Relaxed crystal structures

Tl4SnS3 (Cc), relaxed in r2SCAN+rVV10:
{"group": "Cc", "cell": {"a": 15.182, "b": 8.589, "c": 8.078, "beta": 123.55}, "sites": [["Tl", "4a", 0.16, 0.4068, 0.307], ["Tl", "4a", 0.8755, 0.36, 1.0946], ["Tl", "4a", 0.1812, 0.0914, 0.0488], ["Tl", "4a", 0.8641, 0.1037, 0.7199], ["Sn", "4a", 0.0256, 0.7564, 0.0455], ["S", "4a", 0.0116, 0.628, 0.3179], ["S", "4a", 0.0203, 0.9657, 0.6564], ["S", "4a", 0.2228, 0.7351, 0.2268]]}

Tl5AsS4 (Cmc21), relaxed in PBEsol:
{"group": "Cmc2_1", "cell": {"a": 9.065, "b": 14.959, "c": 8.16}, "sites": [["Tl", "4a", 0.5, 0.3537, 0.171], ["Tl", "8b", 0.2061, 0.0845, 0.2407], ["Tl", "8b", 0.3201, 0.1187, -0.1425], ["As", "4a", 0, 0.3393, -0.0638], ["S", "4a", 0, 0.0087, -0.03], ["S", "4a", 0, 0.4714, 0.0673], ["S", "8b", 0.1977, 0.2701, 0.0553]]}

Tl5AsS4 (Cm), relaxed in PBEsol:
{"group": "Cm", "cell": {"a": 7.109, "b": 12.308, "c": 6.878, "beta": 109.11}, "sites": [["Tl", "4b", 0.5, 0.3281, 0.52], ["Tl", "4b", 0.5409, 0.1584, 0.9936], ["Tl", "2a", 0.5358, 0, 0.5557], ["As", "2a", 0.069, 0, 0.0583], ["S", "4b", 0.2447, 0.1391, 0.2577], ["S", "2a", 0.2153, 0, 0.8064], ["S", "2a", 0.7561, 0, 0.2864]]}

Tl2S (P-3), relaxed in r2SCAN+rVV10:
{"group": "P-3", "cell": {"a": 7.035, "c": 6.081}, "sites": [["Tl", "6g", 0.3589, 0.049, 0.2738], ["S", "1a", 0, 0, 0], ["S", "2d", "1/3", "2/3", 0.0833]]}

Tl5AsS4 (Cm), relaxed in r2SCAN+rVV10:
{"group": "Cm", "cell": {"a": 7.111, "b": 12.41, "c": 6.992, "beta": 109.78}, "sites": [["Tl", "4b", 0.5, 0.3276, 0.52], ["Tl", "4b", 0.5467, 0.1577, 0.9939], ["Tl", "2a", 0.5356, 0, 0.5567], ["As", "2a", 0.0673, 0, 0.0547], ["S", "4b", 0.2391, 0.1376, 0.2544], ["S", "2a", 0.213, 0, 0.8114], ["S", "2a", 0.7522, 0, 0.2923]]}
